K5InO4 (P2/m)

K5InO4 was built from Li5InO4 (P2/m; itself a constructed crystal) by replacing Li by K.

r2SCAN: meta-GGA DFT (our DFT code), gave the structure
HSE06: hybrid DFT (VASP), at the r2SCAN geometry
PBEsol: plane-wave DFT (our DFT code), relaxed for itself

Computing times, on virtual CPUs of a shared AMD EPYC server
Method | k-points | One run
r2SCAN (our DFT code) | 5×8×5 | 2 min on 1 CPU
PBEsol (our DFT code) | 5×8×5 | 79 s on 1 CPU
mBEEF (VASP) | 5×8×5 | not given
M06-2X (VASP) | 3×4×3 | not given
HSE06 (VASP) | 3×4×3 | not given
One run is the wall time to compute the 10-atom cell from scratch, at fixed geometry with those k-points, plus any analysis of its bands, orbitals and charges, which differs between methods.

An atom moved by 1.2 Å as the cell relaxed, so its bonds may not be those that it was built with. The cell's proportions changed by 57% as it relaxed. A machine-learned potential finds that this structure, once disturbed, distorts and gains at least 147 meV per atom.

data_K5InO4
_symmetry_space_group_name_H-M 'P2/m'
_symmetry_Int_Tables_number 10
_cell_length_a 6.601
_cell_length_b 3.759
_cell_length_c 9.252
_cell_angle_alpha 90
_cell_angle_beta 91.01
_cell_angle_gamma 90
loop_
_atom_site_label
_atom_site_fract_x
_atom_site_fract_y
_atom_site_fract_z
K1 0 0 0
K2 0.6638 0 0.289
K3 0.1466 0.5 0.2376
O1 0.3604 0 0.1389
O2 0.7711 0.5 0.1319
In1 0.5 0.5 0

At 0 K, PBEsol finds it unstable, with imaginary vibration at the zone centre (down to 80i cm⁻¹).

Property | r2SCAN | HSE06 | PBEsol
Band gap (eV) | 0.15 | 0.66 | 0.00
Formation energy (eV/atom) | −1.228 | n/a | −1.133
Volume per atom (Å³) | 22.95 | n/a | 22.94
Bulk modulus (GPa) | n/a | n/a | 7

M06-2X typically makes a semiconductor's gap 2.3 eV too wide. The hybrid M06-2X in the program VASP disagrees on the band gap, giving 2.45 eV. The machine-learned potential SevenNet-l3i5 disagrees on the volume per atom, giving 24.93 Å³. r2SCAN in the program VASP has no result, as it relaxes the crystal to another structure. r2SCAN+rVV10 in our DFT code has no result, as it relaxes the crystal to another structure.